Relaxed structures from a DFT study of HNiPr2 adsorbed on α-cristobalite SiO2(101) with 4.9 single silanols per nm²

They can include metastable forms and reference structures, such as a clean host or a free molecule. Learned potentials proposed many of the starting structures, and made any amorphous part.

A slab (C6H31NO64Si32), relaxed in r2SCAN+rVV10 with the first 40 atoms held:
134
Lattice="12.8567 0 0 -2.0524 12.6918 0 0 0 29" pbc="T T F"
H 7.08 2.814 5
H 3.353 5.987 5
H -0.375 9.16 5
H 8.755 12.333 5
H 1.73 0.184 5.474
H 10.859 3.357 5.474
H 7.132 6.53 5.474
H 3.405 9.703 5.474
O 5.86 1.102 6.332
O 2.133 4.275 6.332
O 11.262 7.448 6.332
O 7.535 10.621 6.332
Si 6.589 2.542 6.355
Si 2.862 5.715 6.355
Si -0.866 8.888 6.355
Si 8.264 12.061 6.355
Si 2.254 0.294 6.843
O 9.267 0.518 6.773
Si 11.383 3.467 6.843
O 5.539 3.691 6.773
Si 7.656 6.64 6.843
O 1.812 6.864 6.773
Si 3.929 9.813 6.843
O 10.941 10.037 6.773
O 0 2.816 6.898
O 9.129 5.989 6.898
O 5.402 9.162 6.898
O 1.675 12.335 6.898
Si 5.232 0.017 7.345
O 2.383 1.84 7.29
Si 1.505 3.19 7.345
O 11.512 5.013 7.29
Si 10.634 6.363 7.345
O 7.785 8.186 7.29
Si 6.907 9.536 7.345
O 4.058 11.358 7.29
O 7.806 2.577 7.414
O 4.078 5.75 7.414
O 0.351 8.923 7.414
O 9.48 12.096 7.414
Si 10.776 11.238 7.847
Si 9.107 1.72 7.853
O 10.408 2.677 7.863
Si 5.377 4.891 7.856
O 6.68 5.846 7.864
Si 1.65 8.068 7.856
O 2.956 9.018 7.863
O -0.775 12.19 7.865
O 5.277 0.631 8.832
O 1.528 3.823 8.83
O 10.667 7.002 8.824
O 6.918 10.169 8.828
O 10.537 10.655 9.332
O 8.932 1.157 9.356
O 5.178 4.329 9.359
O 1.451 7.526 9.367
O 0.077 2.147 10.241
O 9.182 5.332 10.205
O 5.452 8.51 10.244
O 1.726 11.682 10.245
Si 4.601 0.384 10.273
Si 0.865 3.562 10.272
Si 9.974 6.744 10.251
Si 6.243 9.927 10.27
O 3.597 1.619 10.56
O -0.153 4.77 10.614
O 8.95 7.945 10.581
O 5.237 11.138 10.614
Si 9.388 1.376 10.895
Si 5.636 4.531 10.901
Si 1.899 7.74 10.91
Si 11.034 10.841 10.859
O -0.357 10.206 11.045
O 7.116 3.938 11.143
O 10.857 0.767 11.165
O 3.367 7.124 11.165
O 9.502 2.944 11.275
O 5.731 6.096 11.292
O 1.998 9.292 11.343
O -1.694 12.404 11.251
O 5.743 0.39 11.417
Si 12.414 1.107 11.38
O 2.018 3.565 11.407
Si 8.662 4.316 11.363
O 11.12 6.743 11.395
Si 4.918 7.486 11.389
O 7.405 9.92 11.396
Si 1.156 10.682 11.395
Si 3.349 2.699 11.739
Si -0.401 5.901 11.746
Si 8.725 9.057 11.738
O 8.323 0.61 11.829
O 4.595 3.727 11.847
O 0.845 6.925 11.838
O 9.991 10.059 11.82
Si 5.039 12.255 11.781
O -0.179 1.777 12.846
O 8.888 5.043 12.811
O 5.128 8.185 12.849
O 1.295 11.471 12.788
H 3.32 0.974 13.143
H 0.742 1.752 13.144
O 3.03 1.9 13.123
H 9.787 4.99 13.161
O -0.72 5.187 13.179
H 8.661 7.376 13.212
H 6.039 8.237 13.167
O 8.424 8.311 13.156
H 4.718 10.613 13.248
O 4.931 11.551 13.233
H -0.387 4.29 13.303
H 1.124 11.028 13.715
H 0.186 8.803 13.831
H 2.683 9.045 13.84
H -1.268 11.532 13.762
H 2.178 7.395 14.201
H 11.05 9.946 14.325
C 2.161 8.422 14.566
C -1.55 10.956 14.646
C 0.732 8.895 14.778
N 0.79 10.343 15.097
H 10.409 11.408 15.069
H 2.29 0.29 15.202
H 0.074 6.993 15.524
H 2.716 8.453 15.508
C -0.422 10.974 15.663
C 0.029 8.04 15.826
H 1.556 10.488 15.75
H -1.023 8.305 15.944
C -0.069 12.396 16.07
H 1.119 0.193 16.521
H -0.742 10.426 16.56
H 0.52 8.136 16.798
H 0.746 12.414 16.798

A slab (C6H31NO64Si32), relaxed in r2SCAN+rVV10 with the first 40 atoms held:
134
Lattice="12.8567 0 0 -2.0524 12.6918 0 0 0 29" pbc="T T F"
H 7.08 2.814 5
H 3.353 5.987 5
H -0.375 9.16 5
H 8.755 12.333 5
H 1.73 0.184 5.474
H 10.859 3.357 5.474
H 7.132 6.53 5.474
H 3.405 9.703 5.474
O 5.86 1.102 6.332
O 2.133 4.275 6.332
O 11.262 7.448 6.332
O 7.535 10.621 6.332
Si 6.589 2.542 6.355
Si 2.862 5.715 6.355
Si -0.866 8.888 6.355
Si 8.264 12.061 6.355
Si 2.254 0.294 6.843
O 9.267 0.518 6.773
Si 11.383 3.467 6.843
O 5.539 3.691 6.773
Si 7.656 6.64 6.843
O 1.812 6.864 6.773
Si 3.929 9.813 6.843
O 10.941 10.037 6.773
O 0 2.816 6.898
O 9.129 5.989 6.898
O 5.402 9.162 6.898
O 1.675 12.335 6.898
Si 5.232 0.017 7.345
O 2.383 1.84 7.29
Si 1.505 3.19 7.345
O 11.512 5.013 7.29
Si 10.634 6.363 7.345
O 7.785 8.186 7.29
Si 6.907 9.536 7.345
O 4.058 11.358 7.29
O 7.806 2.577 7.414
O 4.078 5.75 7.414
O 0.351 8.923 7.414
O 9.48 12.096 7.414
Si 10.774 11.238 7.847
Si 9.108 1.721 7.851
O 10.409 2.678 7.863
Si 5.377 4.892 7.856
O 6.68 5.846 7.864
Si 1.649 8.067 7.859
O 2.956 9.017 7.864
O -0.774 12.187 7.866
O 5.269 0.614 8.843
O 1.533 3.826 8.827
O 10.672 7.008 8.82
O 6.927 10.171 8.825
O 10.516 10.663 9.333
O 8.936 1.16 9.354
O 5.18 4.327 9.359
O 1.45 7.531 9.373
O 0.116 2.12 10.232
O 9.192 5.332 10.197
Si 9.986 6.742 10.248
O 5.463 8.509 10.242
Si 4.613 0.366 10.295
Si 0.878 3.55 10.269
Si 6.252 9.926 10.265
O 1.75 11.657 10.292
O 3.603 1.595 10.591
O -0.161 4.739 10.615
O 8.961 7.941 10.582
O 5.25 11.142 10.602
Si 9.405 1.381 10.888
Si 5.646 4.526 10.899
Si 1.901 7.716 10.92
Si 11.031 10.832 10.855
O -0.361 10.184 10.995
O 10.875 0.77 11.148
O 7.128 3.935 11.135
O 3.38 7.116 11.151
O 9.519 2.948 11.272
O 5.744 6.091 11.291
O -1.686 12.387 11.274
O 5.762 0.382 11.433
Si 12.432 1.098 11.378
O 2.037 3.569 11.398
Si 8.674 4.317 11.357
O 11.138 6.736 11.386
Si 4.928 7.482 11.383
O 1.98 9.257 11.393
O 7.414 9.924 11.391
Si 1.141 10.648 11.412
Si -0.399 5.872 11.747
Si 8.727 9.052 11.737
O 8.344 0.616 11.823
Si 3.358 2.697 11.75
O 4.612 3.717 11.848
O 0.867 6.871 11.842
O 9.996 10.05 11.829
Si 5.067 12.254 11.776
O -0.174 1.788 12.837
O 8.896 5.05 12.803
O 5.143 8.181 12.844
O 1.211 11.406 12.829
H 0.742 1.763 13.149
O 3.019 1.931 13.148
O 8.399 8.294 13.145
H 3.299 1.005 13.204
H 9.797 4.999 13.152
O -0.745 5.152 13.171
H 8.631 7.357 13.19
H 6.056 8.207 13.162
H -0.772 8.917 13.214
H 4.864 10.579 13.226
O 4.986 11.534 13.22
H -0.426 4.25 13.289
H 0.998 10.894 13.702
H -1.386 11.373 13.946
C -1.035 8.63 14.234
H 10.751 8.424 14.254
H 1.648 8.429 14.413
H -0.509 7.707 14.478
H 3.18 10.416 14.462
C -1.568 10.984 14.95
H 10.228 10.745 15.033
N 0.703 10.144 15.104
C -0.719 9.749 15.211
H 3.871 8.993 15.264
C 1.712 9.076 15.294
C 3.078 9.739 15.309
H -1.342 11.777 15.667
H 0.88 10.863 15.803
H -0.932 9.391 16.228
H 3.213 10.327 16.223
H 0.554 7.685 16.525
C 1.495 8.235 16.546
H 2.301 7.506 16.644
H 1.504 8.867 17.439

A slab (C6H31NO64Si32), relaxed in r2SCAN+rVV10 with the first 40 atoms held:
134
Lattice="12.8567 0 0 -2.0524 12.6918 0 0 0 29" pbc="T T F"
H 7.08 2.814 5
H 3.353 5.987 5
H -0.375 9.16 5
H 8.755 12.333 5
H 1.73 0.184 5.474
H 10.859 3.357 5.474
H 7.132 6.53 5.474
H 3.405 9.703 5.474
O 5.86 1.102 6.332
O 2.133 4.275 6.332
O 11.262 7.448 6.332
O 7.535 10.621 6.332
Si 6.589 2.542 6.355
Si 2.862 5.715 6.355
Si -0.866 8.888 6.355
Si 8.264 12.061 6.355
Si 2.254 0.294 6.843
O 9.267 0.518 6.773
Si 11.383 3.467 6.843
O 5.539 3.691 6.773
Si 7.656 6.64 6.843
O 1.812 6.864 6.773
Si 3.929 9.813 6.843
O 10.941 10.037 6.773
O 0 2.816 6.898
O 9.129 5.989 6.898
O 5.402 9.162 6.898
O 1.675 12.335 6.898
Si 5.232 0.017 7.345
O 2.383 1.84 7.29
Si 1.505 3.19 7.345
O 11.512 5.013 7.29
Si 10.634 6.363 7.345
O 7.785 8.186 7.29
Si 6.907 9.536 7.345
O 4.058 11.358 7.29
O 7.806 2.577 7.414
O 4.078 5.75 7.414
O 0.351 8.923 7.414
O 9.48 12.096 7.414
Si 9.107 1.721 7.845
O 10.407 2.678 7.863
Si 5.378 4.89 7.853
O 6.679 5.848 7.863
Si 1.65 8.064 7.853
O 2.953 9.018 7.864
Si 10.782 11.238 7.854
O -0.775 12.196 7.863
O 5.253 0.668 8.815
O 1.53 3.834 8.823
O 10.651 7.008 8.823
O 6.885 10.168 8.834
O 8.932 1.14 9.339
O 5.201 4.296 9.347
O 1.445 7.487 9.348
O 10.608 10.672 9.359
O 0.055 2.191 10.24
O 9.154 5.389 10.248
O 1.745 11.693 10.231
Si 4.578 0.422 10.253
Si 0.853 3.601 10.262
Si 9.969 6.789 10.262
O 5.459 8.545 10.329
Si 6.235 9.966 10.3
O 3.545 1.627 10.571
O -0.161 4.814 10.587
O 8.975 8.014 10.594
O 5.23 11.18 10.649
Si 9.395 1.389 10.867
Si 5.657 4.521 10.886
Si 1.925 7.695 10.883
Si 11.078 10.896 10.895
O 3.386 7.06 11.116
O 10.857 0.769 11.156
O 9.532 2.962 11.211
O 7.129 3.918 11.169
O 5.769 6.089 11.232
O 2.054 9.262 11.248
O -0.31 10.294 11.169
O -1.671 12.466 11.261
O 5.727 0.461 11.381
Si 12.405 1.148 11.378
O 2.005 3.608 11.399
Si 8.675 4.32 11.373
O 11.126 6.787 11.393
Si 4.922 7.456 11.41
O 7.432 9.998 11.392
Si 1.248 10.652 11.378
Si 3.33 2.737 11.732
Si -0.403 5.929 11.739
Si 8.745 9.13 11.749
O 8.322 0.656 11.815
O 4.6 3.733 11.828
O 0.862 6.929 11.837
O 10.02 10.123 11.844
Si 5.011 12.319 11.793
O -0.22 1.83 12.846
O 1.514 11.335 12.836
O 8.927 4.966 12.853
O 5.061 8.027 12.918
O 2.994 1.991 13.144
H 9.854 4.98 13.135
O -0.762 5.189 13.148
H 0.692 1.798 13.167
H 5.942 8.274 13.221
O 8.423 8.408 13.172
H 2.421 11.27 13.17
O 4.774 11.681 13.242
H 3.35 1.103 13.262
H -0.381 4.317 13.296
H 8.732 7.504 13.292
H 7.739 11.66 13.444
H 6.525 1.764 13.868
H 8.99 1.579 14.031
H 5.278 12.125 14.035
H 10.748 0.242 14.213
H 7.233 3.284 14.417
C 8.237 11.956 14.37
H 9.038 11.242 14.567
C 7.07 2.24 14.685
C 8.4 1.548 14.949
H 6.23 10.149 14.929
N 8.135 0.118 15.227
C 7.253 11.952 15.529
H 6.437 2.216 15.578
H 9.305 3.305 15.808
C 6.739 10.547 15.809
H 7.503 0.072 16.025
C 9.176 2.251 16.057
H 7.566 9.883 16.059
H 10.167 1.82 16.202
H 7.766 12.322 16.428
H 6.032 10.541 16.643
H 8.634 2.195 17.006

A slab (C6H31NO64Si32), relaxed in r2SCAN+rVV10 with the first 40 atoms held:
134
Lattice="12.8567 0 0 -2.0524 12.6918 0 0 0 29" pbc="T T F"
H 7.08 2.814 5
H 3.353 5.987 5
H -0.375 9.16 5
H 8.755 12.333 5
H 1.73 0.184 5.474
H 10.859 3.357 5.474
H 7.132 6.53 5.474
H 3.405 9.703 5.474
O 5.86 1.102 6.332
O 2.133 4.275 6.332
O 11.262 7.448 6.332
O 7.535 10.621 6.332
Si 6.589 2.542 6.355
Si 2.862 5.715 6.355
Si -0.866 8.888 6.355
Si 8.264 12.061 6.355
Si 2.254 0.294 6.843
O 9.267 0.518 6.773
Si 11.383 3.467 6.843
O 5.539 3.691 6.773
Si 7.656 6.64 6.843
O 1.812 6.864 6.773
Si 3.929 9.813 6.843
O 10.941 10.037 6.773
O 0 2.816 6.898
O 9.129 5.989 6.898
O 5.402 9.162 6.898
O 1.675 12.335 6.898
Si 5.232 0.017 7.345
O 2.383 1.84 7.29
Si 1.505 3.19 7.345
O 11.512 5.013 7.29
Si 10.634 6.363 7.345
O 7.785 8.186 7.29
Si 6.907 9.536 7.345
O 4.058 11.358 7.29
O 7.806 2.577 7.414
O 4.078 5.75 7.414
O 0.351 8.923 7.414
O 9.48 12.096 7.414
Si 1.645 8.064 7.849
Si 9.104 1.718 7.857
O 10.408 2.672 7.865
Si 5.377 4.895 7.855
O 6.683 5.844 7.864
O 2.953 9.014 7.866
Si 10.781 11.239 7.853
O -0.774 12.195 7.863
O 5.257 0.651 8.828
O 1.536 3.825 8.826
O 10.653 6.995 8.828
O 6.957 10.154 8.832
O 1.387 7.49 9.335
O 8.907 1.159 9.363
O 5.178 4.352 9.366
O 10.605 10.672 9.355
O 0.061 2.149 10.214
O 9.215 5.316 10.25
O 5.486 8.482 10.226
O 1.77 11.643 10.229
Si 4.596 0.375 10.268
Si 0.854 3.561 10.257
Si 9.992 6.741 10.273
Si 6.287 9.887 10.273
O 3.566 1.57 10.617
O -0.165 4.763 10.597
O 8.972 7.941 10.618
O 5.268 11.107 10.575
Si 9.365 1.345 10.907
Si 5.632 4.549 10.909
Si 1.912 7.661 10.855
Si 11.068 10.88 10.895
O 3.382 7.022 10.981
O 10.848 0.753 11.143
O 7.108 3.945 11.147
O -0.315 10.275 11.154
O 9.461 2.905 11.318
O 2.043 9.218 11.268
O -1.678 12.447 11.281
O 5.755 0.384 11.397
Si 12.394 1.13 11.368
O 2.005 3.558 11.396
Si 8.656 4.303 11.391
O 5.723 6.097 11.364
O 11.159 6.752 11.395
Si 4.887 7.491 11.369
O 7.43 9.896 11.416
Si 1.241 10.615 11.374
Si 3.334 2.705 11.748
Si 5.023 12.2 11.741
O 8.329 0.528 11.847
O 4.592 3.715 11.831
Si -0.385 5.881 11.75
O 0.893 6.87 11.837
Si 8.774 9.062 11.779
O 10.011 10.103 11.83
O -0.237 1.85 12.819
O 8.85 5.016 12.848
O 4.986 8.29 12.759
O 1.498 11.306 12.833
H 4.924 10.476 13.148
H 2.419 11.287 13.131
O 4.685 11.417 13.131
H 0.665 1.798 13.164
O 3.011 1.992 13.181
H -0.444 4.219 13.243
O -0.709 5.144 13.167
H 9.759 5.052 13.178
H 8.487 7.396 13.219
O 8.641 8.348 13.227
H 3.325 1.087 13.294
H 3.417 5.793 13.378
H 4.922 7.83 13.69
H 6.002 5.356 13.84
C 3.222 5.635 14.44
H 2.885 4.605 14.568
H 6.387 9.454 14.622
H 5.31 3.984 14.707
H 2.404 6.297 14.736
C 5.636 5.019 14.812
N 4.82 7.32 15.178
C 4.472 5.881 15.274
H 6.472 5.04 15.512
H 6.87 7.238 15.487
H 4.025 7.853 15.528
C 6.21 9.255 15.678
C 6.019 7.766 15.925
H 5.332 9.821 16.006
H 7.072 9.623 16.235
H 4.239 5.628 16.318
C 5.947 7.451 17.414
H 5.868 6.38 17.607
H 6.843 7.814 17.919
H 5.083 7.945 17.87

A slab (C6H31NO64Si32), relaxed in r2SCAN+rVV10 with the first 40 atoms held:
134
Lattice="12.8567 0 0 -2.0524 12.6918 0 0 0 29" pbc="T T F"
H 7.08 2.814 5
H 3.353 5.987 5
H -0.375 9.16 5
H 8.755 12.333 5
H 1.73 0.184 5.474
H 10.859 3.357 5.474
H 7.132 6.53 5.474
H 3.405 9.703 5.474
O 5.86 1.102 6.332
O 2.133 4.275 6.332
O 11.262 7.448 6.332
O 7.535 10.621 6.332
Si 6.589 2.542 6.355
Si 2.862 5.715 6.355
Si -0.866 8.888 6.355
Si 8.264 12.061 6.355
Si 2.254 0.294 6.843
O 9.267 0.518 6.773
Si 11.383 3.467 6.843
O 5.539 3.691 6.773
Si 7.656 6.64 6.843
O 1.812 6.864 6.773
Si 3.929 9.813 6.843
O 10.941 10.037 6.773
O 0 2.816 6.898
O 9.129 5.989 6.898
O 5.402 9.162 6.898
O 1.675 12.335 6.898
Si 5.232 0.017 7.345
O 2.383 1.84 7.29
Si 1.505 3.19 7.345
O 11.512 5.013 7.29
Si 10.634 6.363 7.345
O 7.785 8.186 7.29
Si 6.907 9.536 7.345
O 4.058 11.358 7.29
O 7.806 2.577 7.414
O 4.078 5.75 7.414
O 0.351 8.923 7.414
O 9.48 12.096 7.414
Si 9.107 1.721 7.846
O 10.408 2.678 7.863
Si 5.378 4.89 7.854
O 6.679 5.847 7.863
Si 1.648 8.064 7.852
O 2.953 9.017 7.865
Si 10.782 11.238 7.854
O -0.775 12.196 7.863
O 5.256 0.665 8.818
O 1.531 3.833 8.823
O 10.658 7.011 8.821
O 6.893 10.162 8.836
O 8.932 1.143 9.342
O 1.43 7.488 9.345
O 5.196 4.304 9.35
O 10.605 10.67 9.357
O 0.063 2.184 10.243
O 9.163 5.385 10.235
O 1.756 11.681 10.23
Si 4.587 0.411 10.257
Si 0.859 3.596 10.264
Si 9.976 6.786 10.258
O 5.47 8.538 10.338
Si 6.25 9.957 10.305
O 3.553 1.613 10.58
O -0.157 4.805 10.594
O 8.98 8.009 10.592
O 5.249 11.176 10.651
Si 9.399 1.391 10.868
Si 5.657 4.521 10.889
Si 1.924 7.687 10.876
Si 11.08 10.889 10.893
O 3.384 7.042 11.076
O 10.861 0.768 11.156
O 9.535 2.964 11.216
O 7.133 3.919 11.155
O -0.305 10.286 11.155
O 5.765 6.086 11.255
O 2.059 9.251 11.251
O -1.666 12.459 11.26
O 5.737 0.445 11.384
Si 12.41 1.141 11.379
O 2.015 3.602 11.397
Si 8.677 4.323 11.364
O 11.132 6.78 11.391
Si 4.91 7.451 11.408
O 7.441 9.985 11.402
Si 1.251 10.641 11.374
Si 3.336 2.728 11.736
Si -0.4 5.923 11.742
O 8.33 0.662 11.827
O 4.609 3.721 11.832
O 0.867 6.92 11.838
Si 8.758 9.117 11.756
O 10.026 10.119 11.846
Si 5.025 12.31 11.795
O 8.915 4.98 12.84
O 1.508 11.326 12.834
O -0.221 1.816 12.85
O 4.986 8.028 12.916
O 2.992 1.987 13.148
H 9.836 4.991 13.139
H 0.691 1.786 13.174
O -0.76 5.189 13.153
H 5.821 8.385 13.234
O 8.463 8.389 13.178
H 2.405 11.238 13.185
H 3.335 1.093 13.264
H -0.373 4.321 13.308
H 8.689 7.456 13.259
O 4.811 11.67 13.25
H 7.111 2.707 14.019
H 7.436 11.039 13.963
H 5.328 12.191 13.986
H 8.603 12.37 13.961
H 5.872 1.451 14.126
H 8.714 1.031 14.21
C 8.069 11.658 14.599
C 6.498 2.127 14.714
N 8.25 0.464 14.918
H 8.81 11.016 15.076
H 5.844 2.822 15.241
C 7.239 12.397 15.64
C 7.357 1.344 15.697
H 10.672 1.345 15.932
H 3.894 12.452 16.088
H 7.947 2.062 16.285
H 6.72 11.661 16.261
C 10.174 0.575 16.529
C 6.505 0.516 16.645
H 8.894 12.658 17
H 5.792 1.157 17.164
H 9.609 1.066 17.322
H 7.106 0.007 17.401
